Relaxed surfaces of AuSbTe (C2/c)

Miller indices refer to the conventional cell with roughly a = 11.9 Å, b = 4.5 Å, c = 12.3 Å, beta = 105.8°. A slab's termination, or an adsorbate's site, needn't be the most stable one. Unless it was free, the lattice is the bulk crystal's, which may come from another functional.

A (110) slab (12 Au, 12 Sb and 12 Te atoms), relaxed in r2SCAN+rVV10:
36
Lattice="6.4372 0 0 3.2248 12.0205 0 0 0 25.6926" pbc="T T F"
Te 2.156 7.689 6.981
Au 8.95 10.279 7.557
Sb 6.188 0.902 7.724
Sb 5.729 4.855 7.726
Au 6.148 7.441 8.271
Te 3.593 1.604 8.527
Te 6.161 10.1 8.87
Au 3.428 4.259 8.964
Sb 3.692 6.913 9.242
Te 7.287 4.023 9.954
Sb 3.619 10.671 9.991
Au 0.73 1.304 10.195
Te 7.182 7.471 11.386
Au 7.389 10.205 11.388
Sb 4.548 0.837 11.717
Sb 4.229 4.519 12.045
Au 4.638 7.13 12.448
Te 1.919 1.391 12.672
Te 4.56 9.779 13.02
Au 1.841 4.04 13.245
Sb 2.25 6.651 13.647
Sb 8.368 10.332 13.976
Au 5.527 0.965 14.305
Te 5.734 3.699 14.307
Au 5.749 9.866 15.498
Sb 2.86 0.499 15.701
Te 5.629 7.147 15.739
Sb 2.787 4.257 16.451
Au 3.051 6.91 16.729
Te 0.318 1.069 16.822
Te 2.886 9.566 17.166
Au 6.768 3.729 17.422
Sb 7.187 6.315 17.967
Sb 6.728 10.268 17.969
Au 3.966 0.891 18.135
Te 4.323 3.481 18.712

A (010) slab (20 Au, 20 Sb and 20 Te atoms), relaxed in r2SCAN+rVV10:
60
Lattice="12.0524 0 0 -3.4315 11.9598 0 0 0 25.3716" pbc="T T F"
Sb 11.506 0.961 7.298
Sb -1.169 5.019 7.298
Te 7.169 7.625 7.393
Te -0.264 10.315 7.393
Au -0.8 7.68 7.592
Au 7.705 10.26 7.592
Te 9.266 1.699 8.847
Te 1.071 4.281 8.847
Au 1.239 1.608 9.178
Au 9.098 4.372 9.178
Sb 9.23 7.034 9.253
Sb -2.325 10.906 9.253
Sb 5.465 1.082 9.359
Sb 4.872 4.898 9.359
Au 5.377 7.517 9.48
Au 1.528 10.423 9.48
Te 1.385 7.719 9.752
Te 5.52 10.221 9.752
Te 3.248 1.75 11.019
Te 7.089 4.23 11.019
Au 7.106 1.539 11.435
Au 3.231 4.441 11.435
Sb 3.587 7.105 11.431
Sb 3.318 10.835 11.431
Sb 11.361 1.156 11.631
Sb -1.024 4.824 11.631
Au -0.603 7.469 11.693
Au 7.508 10.47 11.693
Te 7.422 7.765 12.066
Te -0.517 10.174 12.066
Te 9.138 1.786 13.305
Te 1.199 4.194 13.305
Au 1.113 1.49 13.679
Au 9.224 4.49 13.679
Sb 9.645 7.136 13.741
Sb -2.74 10.804 13.741
Sb 5.303 1.125 13.941
Sb 5.034 4.855 13.941
Au 5.39 7.519 13.936
Au 1.515 10.421 13.936
Te 1.532 7.73 14.352
Te 5.373 10.21 14.352
Te 3.101 1.739 15.62
Te 7.236 4.241 15.62
Au 7.092 1.537 15.892
Au 3.244 4.443 15.892
Sb 3.749 7.062 16.013
Sb 3.156 10.878 16.013
Sb 10.946 1.054 16.119
Sb -0.61 4.926 16.119
Au -0.477 7.588 16.193
Au 7.382 10.352 16.193
Te 7.55 7.679 16.524
Te -0.645 10.261 16.524
Au 0.916 1.7 17.78
Au 9.42 4.28 17.78
Te 8.885 1.645 17.979
Te 1.452 4.335 17.979
Sb 9.79 6.941 18.073
Sb -2.885 10.999 18.073

A (111) slab (12 Au, 12 Sb and 12 Te atoms), relaxed in r2SCAN+rVV10 with the first 13 atoms held:
36
Lattice="6.4372 0 0 -1.6209 13.1406 0 0 0 26.8727" pbc="T T F"
Te 0.871 3.419 11.711
Sb 3.844 6.449 12.019
Sb 2.933 12.908 12.263
Te -0.255 9.642 12.476
Te 0.267 13.128 13.225
Sb 3.517 9.862 13.438
Sb 4.226 3.181 13.682
Te 0.762 6.21 13.99
Au 1.843 2.318 14.662
Au 3.905 12.213 14.704
Au 4.636 5.555 14.896
Au 0.953 8.801 14.854
Te 5.717 1.664 15.568
Te 0.938 10.657 8.344
Sb 6.188 1.276 8.447
Au 2.976 12.267 8.486
Te 3.566 1.783 9.368
Sb -1.245 11.546 9.843
Sb 5.776 4.962 9.861
Te 2.318 7.877 10.081
Au 3.432 4.07 10.84
Au 0.823 0.844 10.862
Au 2.5 10.491 10.974
Au -0.182 7.276 11.112
Sb 2.28 4.69 15.9
Sb 1.26 11.242 15.861
Te 4.502 7.932 16.236
Te -1.321 11.366 17.049
Sb 1.927 8.317 17.294
Sb 2.716 1.176 17.53
Te -0.531 4.643 18.196
Au 2.342 10.769 18.291
Au 0.312 0.551 18.488
Au 3.509 3.564 18.482
Sb 1.103 2.881 19.621
Te 2.667 13.105 19.588
